Relaxed structures from a DFT study of these cases:
- a 2-atom Au cluster on monolayer h-BN
- a single Au adatom on monolayer h-BN
- a 3-atom Au cluster on monolayer h-BN
- a 4-atom Au cluster on monolayer h-BN
- a 5-atom Au cluster on monolayer h-BN
- a 6-atom Au cluster on monolayer h-BN

They can include metastable forms and reference structures, such as a clean host or a free molecule. Learned potentials proposed many of the starting structures, and made any amorphous part.

A clean slab (25 B and 25 N atoms), relaxed in r2SCAN+rVV10:
50
Lattice="12.4975 0 0 6.2488 10.8232 0 0 0 18.5" pbc="T T F"
B 0 0 2
B 2.499 0 2
B 4.999 0 2
B 7.498 0 2
B 9.998 0 2
N 1.25 0.722 2
N 3.749 0.722 2
N 6.249 0.722 2
N 8.748 0.722 2
N 11.248 0.722 2
B 1.25 2.165 2
B 3.749 2.165 2
B 6.249 2.165 2
B 8.748 2.165 2
B 11.248 2.165 2
N 2.499 2.886 2
N 4.999 2.886 2
N 7.498 2.886 2
N 9.998 2.886 2
N 12.498 2.886 2
B 2.499 4.329 2
B 4.999 4.329 2
B 7.498 4.329 2
B 9.998 4.329 2
B 12.498 4.329 2
N 3.749 5.051 2
N 6.249 5.051 2
N 8.748 5.051 2
N 11.248 5.051 2
N 13.747 5.051 2
B 3.749 6.494 2
B 6.249 6.494 2
B 8.748 6.494 2
B 11.248 6.494 2
B 13.747 6.494 2
N 4.999 7.215 2
N 7.498 7.215 2
N 9.998 7.215 2
N 12.498 7.215 2
N 14.997 7.215 2
B 4.999 8.659 2
B 7.498 8.659 2
B 9.998 8.659 2
B 12.498 8.659 2
B 14.997 8.659 2
N 6.249 9.38 2
N 8.748 9.38 2
N 11.248 9.38 2
N 13.747 9.38 2
N 16.247 9.38 2

A slab (1 Au, 25 B and 25 N atoms, net moment 1 μB), relaxed in r2SCAN+rVV10:
51
Lattice="12.4975 0 0 6.2488 10.8232 0 0 0 18.5" pbc="T T F"
B 7.498 -0.001 1.994
B 9.994 -0.001 1.998
N 3.753 0.722 2.001
N 6.25 0.721 1.992
N 8.747 0.721 1.992
N 11.244 0.722 2.001
B 3.751 2.166 2.003
B 6.249 2.164 1.994
B 8.748 2.164 1.994
B 11.245 2.166 2.003
B 13.747 2.184 2.04
N 2.501 2.889 2.001
N 4.999 2.886 1.994
N 7.498 2.886 1.992
N 9.998 2.886 1.994
N 12.495 2.889 2.001
B 5 4.33 1.994
B 7.498 4.329 1.993
B 9.998 4.33 1.994
B 12.497 4.333 1.998
B 14.998 4.333 1.998
N 3.75 5.051 1.992
N 6.249 5.051 1.992
N 8.748 5.051 1.992
N 11.247 5.051 1.992
N 13.747 5.052 1.997
B 3.749 6.494 1.994
B 6.249 6.494 1.994
B 8.749 6.493 1.994
B 11.248 6.494 1.994
B 13.747 6.495 1.997
N 4.999 7.215 1.992
N 7.499 7.215 1.994
N 9.998 7.215 1.992
N 12.498 7.215 1.995
N 14.997 7.215 1.995
B 4.996 8.656 1.998
B 7.498 8.656 2.003
B 10.001 8.656 1.998
B 12.498 8.658 1.996
B 14.997 8.658 1.997
N 6.247 9.377 2.001
N 8.75 9.377 2.001
N 11.248 9.379 1.997
N 13.748 9.38 1.995
N 16.246 9.38 1.998
B 8.765 10.814 2.04
B 11.251 10.822 1.998
B 18.73 10.814 2.04
N 1.25 0.722 2.066
Au 1.248 0.722 4.452

A slab (1 Au, 25 B and 25 N atoms, net moment 1 μB), relaxed in r2SCAN+rVV10:
51
Lattice="12.4975 0 0 6.2488 10.8232 0 0 0 18.5" pbc="T T F"
B 0.001 0 1.996
B 2.499 0 1.996
B 4.997 0.001 2.001
B 7.499 0.018 2.034
B 10 0.001 2.001
N 1.25 0.722 1.994
N 3.749 0.722 1.996
N 6.247 0.724 2
N 8.75 0.724 2
N 11.248 0.722 1.996
B 1.25 2.165 1.995
B 3.749 2.165 1.996
B 6.248 2.168 2
B 8.749 2.168 2
B 11.248 2.165 1.996
N 2.499 2.886 1.994
N 4.999 2.887 1.995
N 7.499 2.887 2.001
N 9.998 2.887 1.995
N 12.498 2.886 1.994
B 2.5 4.329 1.994
B 4.999 4.329 1.996
B 7.498 4.33 2
B 9.998 4.329 1.996
B 12.497 4.329 1.994
N 3.75 5.05 1.993
N 11.247 5.05 1.993
N 6.249 5.051 1.998
N 8.748 5.051 1.998
N 13.747 5.05 1.994
B 3.752 6.491 1.996
B 6.249 6.494 1.999
B 8.748 6.494 1.998
B 11.245 6.491 1.996
B 13.747 6.492 1.998
N 5 7.215 1.998
N 7.498 7.215 1.997
N 9.997 7.215 1.998
N 12.496 7.213 1.995
N 14.998 7.213 1.995
B 12.482 8.649 2.031
B 15.013 8.649 2.031
B 5.003 8.658 1.997
B 7.498 8.658 1.996
B 9.995 8.658 1.997
N 6.25 9.38 1.994
N 8.747 9.38 1.994
N 11.245 9.38 1.997
N 16.25 9.38 1.997
N 13.747 9.38 2.059
Au 13.746 9.371 4.46

A clean slab (25 B and 25 N atoms), relaxed in PBEsol:
50
Lattice="12.5185 0 0 6.2592 10.8413 0 0 0 18.5311" pbc="T T F"
B 0 0 2.003
B 2.504 0 2.003
B 5.007 0 2.003
B 7.511 0 2.003
B 10.015 0 2.003
N 1.252 0.723 2.003
N 3.756 0.723 2.003
N 6.259 0.723 2.003
N 8.763 0.723 2.003
N 11.267 0.723 2.003
B 1.252 2.168 2.003
B 3.756 2.168 2.003
B 6.259 2.168 2.003
B 8.763 2.168 2.003
B 11.267 2.168 2.003
N 2.504 2.891 2.003
N 5.007 2.891 2.003
N 7.511 2.891 2.003
N 10.015 2.891 2.003
N 12.518 2.891 2.003
B 2.504 4.337 2.003
B 5.007 4.337 2.003
B 7.511 4.337 2.003
B 10.015 4.337 2.003
B 12.518 4.337 2.003
N 3.756 5.059 2.003
N 6.259 5.059 2.003
N 8.763 5.059 2.003
N 11.267 5.059 2.003
N 13.77 5.059 2.003
B 3.756 6.505 2.003
B 6.259 6.505 2.003
B 8.763 6.505 2.003
B 11.267 6.505 2.003
B 13.77 6.505 2.003
N 5.007 7.228 2.003
N 7.511 7.228 2.003
N 10.015 7.228 2.003
N 12.518 7.228 2.003
N 15.022 7.228 2.003
B 5.007 8.673 2.003
B 7.511 8.673 2.003
B 10.015 8.673 2.003
B 12.518 8.673 2.003
B 15.022 8.673 2.003
N 6.259 9.396 2.003
N 8.763 9.396 2.003
N 11.267 9.396 2.003
N 13.77 9.396 2.003
N 16.274 9.396 2.003

A slab (1 Au, 25 B and 25 N atoms, net moment 1 μB), relaxed in PBEsol:
51
Lattice="12.5185 0 0 6.2592 10.8413 0 0 0 18.5311" pbc="T T F"
B 7.51 -0.001 1.991
B 10.011 -0.001 2.002
N 3.76 0.723 2.015
N 6.26 0.723 1.992
N 8.761 0.722 1.992
N 11.262 0.724 2.015
B 3.759 2.17 2.012
B 6.26 2.168 1.993
B 8.762 2.167 1.992
B 11.263 2.17 2.012
N 2.507 2.894 2.015
N 5.008 2.892 1.995
N 7.511 2.891 1.99
N 10.013 2.892 1.995
N 12.515 2.895 2.015
B 5.008 4.337 1.992
B 7.511 4.336 1.99
B 10.014 4.338 1.992
B 12.517 4.34 2.002
B 15.023 4.34 2.002
N 3.756 5.059 1.992
N 6.26 5.06 1.99
N 8.762 5.059 1.99
N 11.266 5.061 1.991
N 13.77 5.061 1.999
B 3.755 6.504 1.991
B 6.259 6.505 1.993
B 8.764 6.504 1.992
B 11.267 6.505 1.991
B 13.77 6.506 1.994
N 5.006 7.226 1.992
N 7.512 7.227 1.995
N 10.016 7.226 1.992
N 12.519 7.228 1.992
N 15.023 7.227 1.992
B 5.005 8.67 2.002
B 7.511 8.67 2.012
B 10.017 8.67 2.002
B 12.52 8.673 1.994
B 15.022 8.672 1.994
N 6.257 9.392 2.015
N 8.764 9.392 2.015
N 11.267 9.395 1.999
N 13.771 9.395 1.992
N 16.274 9.396 1.999
B 11.27 10.84 2.002
N 1.252 0.724 2.068
B 13.77 2.189 2.063
B 8.78 10.831 2.063
B 18.761 10.832 2.063
Au 1.251 0.724 4.423

A clean slab (25 B and 25 N atoms), relaxed in rev-vdW-DF2:
50
Lattice="12.5465 0 0 6.2732 10.8656 0 0 0 18.5725" pbc="T T F"
B 0 0 2.008
B 2.509 0 2.008
B 5.019 0 2.008
B 7.528 0 2.008
B 10.037 0 2.008
N 1.255 0.724 2.008
N 3.764 0.724 2.008
N 6.273 0.724 2.008
N 8.783 0.724 2.008
N 11.292 0.724 2.008
B 1.255 2.173 2.008
B 3.764 2.173 2.008
B 6.273 2.173 2.008
B 8.783 2.173 2.008
B 11.292 2.173 2.008
N 2.509 2.897 2.008
N 5.019 2.897 2.008
N 7.528 2.897 2.008
N 10.037 2.897 2.008
N 12.546 2.897 2.008
B 2.509 4.346 2.008
B 5.019 4.346 2.008
B 7.528 4.346 2.008
B 10.037 4.346 2.008
B 12.547 4.346 2.008
N 3.764 5.071 2.008
N 6.273 5.071 2.008
N 8.783 5.071 2.008
N 11.292 5.071 2.008
N 13.801 5.071 2.008
B 3.764 6.519 2.008
B 6.273 6.519 2.008
B 8.783 6.519 2.008
B 11.292 6.519 2.008
B 13.801 6.519 2.008
N 5.019 7.244 2.008
N 7.528 7.244 2.008
N 10.037 7.244 2.008
N 12.546 7.244 2.008
N 15.056 7.244 2.008
B 5.019 8.693 2.008
B 7.528 8.693 2.008
B 10.037 8.693 2.008
B 12.546 8.693 2.008
B 15.056 8.693 2.008
N 6.273 9.417 2.008
N 8.783 9.417 2.008
N 11.292 9.417 2.008
N 13.801 9.417 2.008
N 16.311 9.417 2.008

A slab (1 Au, 25 B and 25 N atoms, net moment 1 μB), relaxed in rev-vdW-DF2:
51
Lattice="12.5465 0 0 6.2732 10.8656 0 0 0 18.5725" pbc="T T F"
B 7.527 -0.001 2
B 10.034 -0.001 2.005
N 3.767 0.724 2.01
N 6.274 0.724 1.999
N 8.781 0.723 1.999
N 11.289 0.725 2.01
B 3.766 2.174 2.01
B 6.274 2.173 2
B 8.782 2.172 2
B 11.289 2.175 2.01
N 2.512 2.9 2.01
N 5.019 2.898 2.001
N 7.528 2.897 1.999
N 10.036 2.898 2.001
N 12.544 2.9 2.01
B 5.02 4.347 2
B 7.527 4.346 2
B 10.037 4.347 2
B 12.546 4.35 2.005
B 15.056 4.349 2.005
N 3.764 5.07 1.999
N 6.274 5.072 1.999
N 8.782 5.07 1.998
N 11.291 5.071 1.999
N 13.801 5.072 2.005
B 3.764 6.518 2.001
B 6.273 6.52 2
B 8.783 6.519 2
B 11.293 6.52 2
B 13.801 6.521 2.004
N 5.018 7.243 1.999
N 7.529 7.244 2.001
N 10.038 7.243 1.999
N 12.547 7.245 2.002
N 15.056 7.243 2.002
B 5.017 8.69 2.005
B 7.527 8.691 2.01
B 10.039 8.69 2.005
B 12.548 8.693 2.004
B 15.056 8.691 2.004
N 6.271 9.415 2.01
N 8.784 9.414 2.01
N 11.292 9.416 2.005
N 13.803 9.416 2.002
N 16.311 9.417 2.005
B 11.295 10.864 2.005
N 1.255 0.726 2.079
B 13.801 2.192 2.052
B 8.798 10.857 2.052
B 18.805 10.858 2.052
Au 1.254 0.725 4.543

A slab (2 Au, 25 B and 25 N atoms), relaxed in r2SCAN+rVV10:
52
Lattice="12.4975 0 0 6.2488 10.8232 0 0 0 18.5" pbc="T T F"
B 5.002 0.002 2.019
B 7.5 0 1.995
B 9.997 0 1.995
B 12.494 0.002 2.018
N 1.247 0.725 2.025
N 3.752 0.725 2.026
N 6.249 0.722 2
N 8.748 0.722 1.988
N 11.247 0.722 1.999
B 3.75 2.17 2.009
B 6.249 2.166 1.99
B 8.748 2.165 1.98
B 11.247 2.166 1.99
B 13.746 2.169 2.008
N 2.499 2.887 2.006
N 5 2.887 1.99
N 7.499 2.886 1.975
N 9.998 2.886 1.975
N 12.497 2.887 1.99
B 2.5 4.33 1.996
B 4.998 4.329 1.984
B 7.498 4.329 1.971
B 9.998 4.329 1.971
B 12.498 4.329 1.985
N 6.248 5.05 1.972
N 11.249 5.05 1.972
N 3.749 5.051 1.988
N 8.748 5.051 1.963
N 13.748 5.051 1.988
B 3.748 6.493 1.991
B 6.245 6.49 1.985
B 8.748 6.491 1.987
B 11.252 6.49 1.985
B 13.748 6.493 1.991
N 4.998 7.215 1.991
N 7.497 7.211 1.993
N 10 7.212 1.993
N 12.498 7.215 1.991
N 14.997 7.215 1.991
B 12.502 8.657 2
B 14.997 8.658 1.993
B 17.492 8.657 1.999
N 6.244 9.381 2.014
N 11.252 9.381 2.015
N 13.749 9.38 1.994
N 16.245 9.38 1.993
B 2.5 0.024 2.077
B 7.478 8.646 2.063
B 10.019 8.646 2.063
N 8.748 9.379 2.124
Au 8.74 9.338 4.354
Au 8.73 9.283 6.819

A slab (2 Au, 25 B and 25 N atoms), relaxed in r2SCAN+rVV10:
52
Lattice="12.4975 0 0 6.2488 10.8232 0 0 0 18.5" pbc="T T F"
B 6.251 6.494 1.944
N 4.998 7.215 1.896
N 7.499 7.215 1.941
B 7.499 8.657 1.943
B 17.495 8.66 1.909
N 6.249 9.381 1.89
N 16.247 9.38 1.942
B 2.5 -0.001 2.009
B 5 -0.001 2.026
B 7.499 0 2.013
B 9.998 -0.001 1.978
B 12.496 0 1.963
N 1.25 0.721 2.013
N 3.749 0.721 2.028
N 6.249 0.722 2.025
N 8.748 0.721 2.006
N 11.248 0.722 1.984
B 1.249 2.165 2.033
B 3.749 2.164 2.034
B 6.25 2.164 2.025
B 8.749 2.164 2.018
B 11.247 2.164 2.017
N 2.499 2.886 2.041
N 4.999 2.886 2.028
N 7.499 2.886 2.022
N 9.998 2.886 2.023
N 12.498 2.886 2.033
B 2.499 4.329 2.033
B 5 4.329 2.009
B 7.499 4.329 2.008
B 9.998 4.329 2.023
B 12.497 4.329 2.035
N 3.749 5.051 2.013
N 6.249 5.051 1.988
N 8.748 5.051 2.008
N 11.248 5.051 2.03
N 13.747 5.051 2.034
B 8.748 6.494 1.99
B 11.248 6.494 2.024
B 13.747 6.494 2.018
B 16.245 6.494 1.964
N 9.998 7.215 2.008
N 12.498 7.215 2.024
N 14.997 7.216 1.986
B 9.998 8.658 2.008
B 12.498 8.659 2.019
B 14.998 8.659 1.979
N 8.748 9.38 1.987
N 11.248 9.38 2.022
N 13.748 9.38 2.006
Au 5.15 7.229 4.954
Au 6.413 9.373 5.017

A slab (2 Au, 25 B and 25 N atoms), relaxed in r2SCAN+rVV10:
52
Lattice="12.4975 0 0 6.2488 10.8232 0 0 0 18.5" pbc="T T F"
B 0 0.001 1.992
B 2.499 0 1.987
B 4.998 -0.001 1.986
B 7.499 -0.001 1.986
B 9.999 0 1.987
N 1.25 0.722 1.989
N 3.749 0.721 1.985
N 6.249 0.721 1.987
N 8.749 0.721 1.985
N 11.248 0.722 1.989
B 1.249 2.164 1.992
B 3.746 2.161 1.996
B 6.249 2.161 2.003
B 8.752 2.161 1.996
B 11.249 2.164 1.992
N 2.499 2.886 1.995
N 4.997 2.882 2.004
N 7.5 2.882 2.004
N 9.999 2.886 1.995
N 12.498 2.886 1.989
B 10.003 4.328 1.998
B 12.498 4.329 1.989
B 14.992 4.328 1.998
N 3.745 5.051 2.009
N 8.753 5.051 2.01
N 11.249 5.051 1.988
N 13.746 5.051 1.988
B 8.752 6.496 2.008
B 11.249 6.494 1.989
B 13.746 6.494 1.989
B 16.244 6.496 2.008
N 4.997 7.219 2.01
N 7.501 7.219 2.01
N 9.998 7.216 1.991
N 12.498 7.215 1.985
N 14.997 7.216 1.991
B 7.5 8.664 1.998
B 9.998 8.659 1.989
B 12.498 8.658 1.985
B 14.997 8.659 1.989
B 17.495 8.663 1.998
N 6.249 9.381 1.995
N 8.749 9.381 1.987
N 11.248 9.38 1.983
N 13.747 9.38 1.983
N 16.246 9.381 1.987
B 4.978 4.317 2.064
B 7.52 4.317 2.064
N 6.249 5.05 2.118
B 6.249 6.518 2.062
Au 6.247 5.016 4.35
Au 6.245 4.969 6.817

A slab (2 Au, 25 B and 25 N atoms), relaxed in PBEsol:
52
Lattice="12.5185 0 0 6.2592 10.8413 0 0 0 18.5311" pbc="T T F"
B 2.504 0.001 1.993
B 5.008 0 1.981
B 7.511 0.001 1.983
B 10.013 0.005 2.005
B 12.52 0.005 2.011
N 1.253 0.724 1.996
N 3.756 0.723 1.982
N 6.259 0.723 1.976
N 8.762 0.724 1.985
N 11.267 0.724 2.004
B 1.251 2.169 1.992
B 3.755 2.167 1.987
B 6.26 2.167 1.983
B 8.763 2.168 1.984
B 11.267 2.169 1.996
N 2.503 2.89 1.988
N 5.007 2.89 1.987
N 7.511 2.89 1.981
N 10.015 2.891 1.988
N 12.518 2.891 1.992
B 5.007 4.332 2.013
B 7.515 4.333 1.999
B 10.016 4.336 1.989
B 12.517 4.336 1.99
B 15.018 4.333 2
N 3.753 5.054 2.018
N 6.261 5.054 2.021
N 8.764 5.059 1.994
N 11.266 5.059 1.984
N 13.769 5.059 1.993
B 8.768 6.504 2
B 11.267 6.504 1.982
B 13.765 6.503 1.994
N 7.517 7.229 2.023
N 10.016 7.228 1.984
N 12.517 7.228 1.978
N 15.016 7.228 2.013
B 7.515 8.676 2.021
B 10.016 8.674 1.987
B 12.518 8.673 1.98
B 15.019 8.675 2.012
N 6.263 9.401 2.031
N 8.764 9.396 1.995
N 11.267 9.396 1.978
N 13.77 9.396 1.984
N 16.27 9.401 2.025
B 6.282 6.492 2.086
B 16.251 6.492 2.081
N 5.007 7.225 2.13
B 17.526 8.697 2.093
Au 5.001 7.288 4.317
Au 4.995 7.369 6.783

A slab (2 Au, 25 B and 25 N atoms), relaxed in rev-vdW-DF2:
52
Lattice="12.5465 0 0 6.2732 10.8656 0 0 0 18.5725" pbc="T T F"
N 5.018 7.244 1.932
B 17.564 8.695 1.936
N 6.273 9.417 1.921
B 2.51 -0.001 2.012
B 5.019 0 2.028
B 7.528 0 2.018
B 10.037 0 1.989
B 12.545 0.001 1.979
N 1.254 0.724 2.015
N 3.764 0.724 2.03
N 6.273 0.724 2.028
N 8.783 0.724 2.012
N 11.291 0.725 1.993
B 1.254 2.173 2.033
B 3.764 2.173 2.035
B 6.274 2.173 2.028
B 8.783 2.173 2.023
B 11.291 2.173 2.022
N 2.509 2.897 2.041
N 5.019 2.898 2.029
N 7.528 2.897 2.025
N 10.037 2.898 2.028
N 12.546 2.897 2.036
B 2.509 4.346 2.034
B 5.019 4.346 2.013
B 7.529 4.346 2.013
B 10.037 4.346 2.028
B 12.546 4.346 2.039
N 3.764 5.071 2.017
N 6.273 5.071 1.995
N 8.783 5.071 2.015
N 11.292 5.071 2.034
N 13.801 5.071 2.037
B 6.276 6.519 1.965
B 8.783 6.52 1.999
B 11.291 6.519 2.028
B 13.8 6.519 2.023
B 16.308 6.519 1.981
N 7.529 7.243 1.96
N 10.037 7.244 2.014
N 12.546 7.244 2.028
N 15.055 7.244 1.996
B 7.529 8.691 1.962
B 10.037 8.692 2.012
B 12.547 8.692 2.023
B 15.056 8.693 1.99
N 8.783 9.417 1.993
N 11.292 9.417 2.025
N 13.801 9.417 2.013
N 16.31 9.417 1.961
Au 5.234 7.33 5
Au 6.511 9.498 5.143

A slab (2 Au, 25 B and 25 N atoms), relaxed in PBEsol:
52
Lattice="12.5185 0 0 6.2592 10.8413 0 0 0 18.5311" pbc="T T F"
B 0 0.001 1.99
B 2.503 0 1.985
B 5.007 -0.001 1.984
B 7.512 -0.001 1.984
B 10.015 0 1.985
N 1.252 0.723 1.986
N 3.755 0.721 1.984
N 6.259 0.722 1.987
N 8.763 0.721 1.984
N 11.267 0.723 1.986
B 1.251 2.168 1.99
B 3.752 2.164 2.002
B 6.259 2.164 2.015
B 8.767 2.164 2.002
B 11.268 2.168 1.991
N 2.503 2.89 1.998
N 5.005 2.886 2.022
N 7.513 2.885 2.022
N 10.016 2.89 1.998
N 12.519 2.891 1.987
B 10.02 4.335 2.003
B 12.519 4.336 1.986
B 15.017 4.335 2.002
N 3.75 5.06 2.023
N 8.769 5.06 2.024
N 11.268 5.059 1.985
N 13.769 5.059 1.985
B 8.767 6.507 2.016
B 11.268 6.505 1.985
B 13.769 6.505 1.985
B 16.271 6.507 2.016
N 5.004 7.232 2.023
N 7.515 7.232 2.023
N 10.015 7.228 1.989
N 12.519 7.228 1.978
N 15.022 7.228 1.989
B 7.513 8.678 2.003
B 10.015 8.674 1.985
B 12.518 8.673 1.979
B 15.022 8.674 1.984
B 17.524 8.678 2.002
N 6.259 9.397 1.998
N 8.764 9.397 1.985
N 11.267 9.396 1.978
N 13.77 9.396 1.978
N 16.273 9.397 1.985
B 4.985 4.324 2.09
B 7.533 4.324 2.09
N 6.259 5.06 2.13
B 6.259 6.531 2.089
Au 6.259 5.05 4.314
Au 6.261 5.042 6.78

A slab (2 Au, 25 B and 25 N atoms), relaxed in rev-vdW-DF2:
52
Lattice="12.5465 0 0 6.2732 10.8656 0 0 0 18.5725" pbc="T T F"
B 0 0.001 1.999
B 2.509 0 1.994
B 5.018 -0.001 1.992
B 7.529 -0.001 1.993
B 10.038 0 1.994
N 1.254 0.724 1.996
N 3.763 0.723 1.991
N 6.273 0.724 1.994
N 8.783 0.724 1.991
N 11.292 0.724 1.996
B 1.254 2.173 1.999
B 3.761 2.17 2.003
B 6.273 2.17 2.012
B 8.786 2.17 2.003
B 11.293 2.173 1.999
N 2.509 2.897 2.002
N 5.017 2.893 2.015
N 7.53 2.894 2.015
N 10.038 2.897 2.002
N 12.547 2.897 1.996
B 10.042 4.345 2.005
B 12.547 4.346 1.995
B 15.051 4.345 2.005
N 3.76 5.071 2.018
N 8.787 5.071 2.018
N 11.293 5.071 1.994
N 13.8 5.071 1.993
B 8.786 6.521 2.015
B 11.293 6.519 1.995
B 13.8 6.519 1.995
B 16.307 6.521 2.015
N 5.016 7.247 2.018
N 7.53 7.247 2.019
N 10.037 7.244 1.997
N 12.546 7.244 1.991
N 15.056 7.244 1.997
B 7.529 8.697 2.005
B 10.037 8.693 1.994
B 12.547 8.693 1.991
B 15.056 8.693 1.994
B 17.564 8.697 2.005
N 6.273 9.418 2.003
N 8.783 9.418 1.993
N 11.292 9.417 1.989
N 13.801 9.417 1.989
N 16.31 9.418 1.993
B 4.998 4.334 2.079
B 7.549 4.334 2.08
N 6.273 5.07 2.145
B 6.273 6.543 2.08
Au 6.272 5.05 4.39
Au 6.271 5.025 6.882

A slab (3 Au, 25 B and 25 N atoms, net moment 1 μB), relaxed in r2SCAN+rVV10:
53
Lattice="12.4975 0 0 6.2488 10.8232 0 0 0 18.5" pbc="T T F"
B 4.996 4.324 1.946
N 3.749 5.048 1.94
N 6.247 5.045 1.945
N 4.997 7.218 1.86
B 17.494 8.661 1.912
N 6.248 9.384 1.943
N 16.247 9.382 1.929
B 2.501 0.005 2.016
B 5 0.001 2.022
B 7.498 0.001 2
B 9.998 0.002 1.961
B 12.497 0.005 1.967
N 1.25 0.723 1.994
N 3.75 0.722 2.01
N 6.249 0.721 2.003
N 8.748 0.722 1.984
N 11.248 0.723 1.963
B 1.25 2.166 1.999
B 3.749 2.165 1.989
B 6.248 2.164 1.986
B 8.748 2.164 1.995
B 11.248 2.165 1.993
N 2.5 2.886 1.991
N 4.998 2.884 1.967
N 7.498 2.886 1.989
N 9.998 2.886 2.003
N 12.498 2.886 2.003
B 2.5 4.329 1.985
B 7.497 4.326 1.995
B 10.001 4.326 2.032
B 12.499 4.328 2.024
N 8.749 5.048 2.036
N 11.248 5.05 2.045
N 13.747 5.05 2.01
B 3.752 6.491 1.955
B 6.227 6.483 1.995
B 13.743 6.49 2.022
N 12.498 7.215 2.045
N 14.994 7.216 1.989
B 7.498 8.682 2.041
B 12.499 8.658 2.04
B 14.997 8.665 1.982
N 8.75 9.383 2.042
N 11.248 9.38 2.048
N 13.747 9.381 2.007
B 8.767 6.483 2.087
B 11.252 6.491 2.061
N 7.5 7.216 2.107
N 10.001 7.215 2.078
B 10.001 8.66 2.064
Au 6.924 7.159 4.327
Au 15.784 7.077 4.671
Au 5.31 7.056 6.243

A slab (3 Au, 25 B and 25 N atoms, net moment 1 μB), relaxed in r2SCAN+rVV10:
53
Lattice="12.4975 0 0 6.2488 10.8232 0 0 0 18.5" pbc="T T F"
B 4.999 4.328 1.803
N 3.751 5.054 1.793
N 6.248 5.054 1.793
B 3.752 2.163 1.922
B 6.246 2.163 1.922
N 4.999 2.886 1.861
B 3.751 6.496 1.87
B 6.247 6.496 1.87
N 4.999 7.219 1.861
B 4.999 8.66 1.934
B 0 0 2.007
B 2.5 0 1.995
B 4.999 -0.001 1.982
B 7.498 0 1.996
B 9.998 0 2.007
N 1.25 0.721 2.009
N 3.75 0.72 1.962
N 6.248 0.72 1.962
N 8.748 0.721 2.01
N 11.248 0.722 2.031
B 1.252 2.163 2.028
B 8.746 2.163 2.029
N 2.5 2.881 1.953
N 7.498 2.881 1.953
B 2.514 4.326 1.996
B 7.484 4.326 1.997
N 7.498 7.216 1.962
N 14.998 7.216 1.962
B 7.498 8.66 1.982
B 9.998 8.66 2.048
B 12.498 8.66 2.048
B 14.998 8.66 1.982
N 6.249 9.381 1.966
N 8.748 9.38 2.013
N 11.248 9.379 2.031
N 13.747 9.38 2.013
N 16.247 9.381 1.966
B 11.248 2.163 2.086
N 9.997 2.886 2.102
N 12.499 2.886 2.102
B 10 4.325 2.146
B 12.496 4.325 2.145
N 8.743 5.052 2.13
N 13.752 5.052 2.128
B 8.745 6.502 2.07
B 11.248 6.495 2.134
B 13.75 6.502 2.07
N 9.997 7.216 2.1
N 12.498 7.216 2.1
N 11.248 5.05 2.169
Au 7.341 4.781 4.52
Au 15.16 4.78 4.523
Au 5.003 4.593 5.505

A slab (3 Au, 25 B and 25 N atoms, net moment 1 μB), relaxed in r2SCAN+rVV10:
53
Lattice="12.4975 0 0 6.2488 10.8232 0 0 0 18.5" pbc="T T F"
N 12.493 7.215 1.945
N 13.745 9.384 1.947
B 0.001 0.001 2
B 2.5 -0.001 1.999
B 4.999 -0.001 1.98
B 7.497 0.005 1.967
B 9.999 0.006 1.989
N 1.25 0.722 1.999
N 3.749 0.721 1.994
N 6.248 0.723 1.972
N 8.749 0.722 1.978
N 11.249 0.723 1.989
B 1.249 2.164 2
B 3.75 2.162 2.005
B 6.25 2.164 1.993
B 8.749 2.165 1.988
B 11.247 2.165 1.989
N 2.5 2.886 2.008
N 5 2.885 2.005
N 7.499 2.886 1.993
N 9.998 2.886 1.987
N 12.497 2.886 1.989
B 2.499 4.325 2.022
B 5.004 4.325 2.024
B 7.5 4.328 2.005
B 9.997 4.329 1.988
B 12.493 4.326 1.989
N 3.751 5.047 2.04
N 6.25 5.05 2.021
N 11.247 5.05 1.977
N 13.746 5.048 2.002
N 8.748 5.05 1.993
B 6.254 6.492 2.025
B 8.749 6.493 1.993
B 11.243 6.492 1.966
B 13.722 6.482 2.036
N 5.003 7.216 2.04
N 7.499 7.215 2.005
N 9.997 7.215 1.972
B 5.003 8.661 2.022
B 7.5 8.658 2.006
B 9.997 8.658 1.979
B 12.493 8.661 1.963
B 14.995 8.687 2.037
N 6.249 9.38 2.008
N 8.748 9.38 1.994
N 11.246 9.38 1.959
N 16.249 9.384 2.002
B 3.771 6.481 2.089
N 14.997 7.216 2.128
Au 14.802 7.329 4.337
Au 12.656 8.498 5.487
Au 14.678 7.412 6.856

A slab (3 Au, 25 B and 25 N atoms, net moment 1 μB), relaxed in r2SCAN+rVV10:
53
Lattice="12.4975 0 0 6.2488 10.8232 0 0 0 18.5" pbc="T T F"
N 4.995 7.219 1.943
N 7.502 7.219 1.94
B 0 0 1.985
B 2.498 -0.001 1.993
B 7.499 -0.001 2.009
B 9.999 0 1.993
N 1.25 0.721 1.993
N 3.749 0.721 2.006
N 6.249 0.722 2.02
N 8.749 0.721 2.006
N 11.248 0.722 1.993
B 1.248 2.163 2.004
B 3.745 2.16 2.021
B 6.249 2.16 2.04
B 8.753 2.16 2.02
B 11.249 2.163 2.004
N 2.499 2.885 2.012
N 4.997 2.883 2.041
N 7.5 2.883 2.04
N 9.999 2.886 2.011
N 12.498 2.886 2
B 10.003 4.328 2.002
B 12.498 4.328 1.994
B 14.992 4.327 2.004
N 3.745 5.051 2.006
N 8.752 5.051 2.004
N 11.249 5.051 1.988
N 13.746 5.051 1.989
B 6.249 6.523 2.021
B 8.751 6.497 1.976
B 11.249 6.494 1.985
B 13.746 6.494 1.986
B 16.244 6.497 1.979
N 9.999 7.215 1.974
N 12.498 7.215 1.986
N 14.996 7.215 1.976
B 7.499 8.664 1.959
B 9.998 8.66 1.98
B 12.498 8.659 1.993
B 14.997 8.66 1.982
B 17.496 8.664 1.961
N 6.249 9.381 1.957
N 8.749 9.381 1.971
N 11.248 9.38 1.993
N 13.747 9.38 1.993
N 16.246 9.381 1.972
B 11.247 10.822 2.009
B 4.977 4.317 2.075
B 7.521 4.317 2.073
N 6.249 5.053 2.135
Au 6.251 5.304 4.341
Au 6.303 7.74 5.507
Au 6.248 5.436 6.862
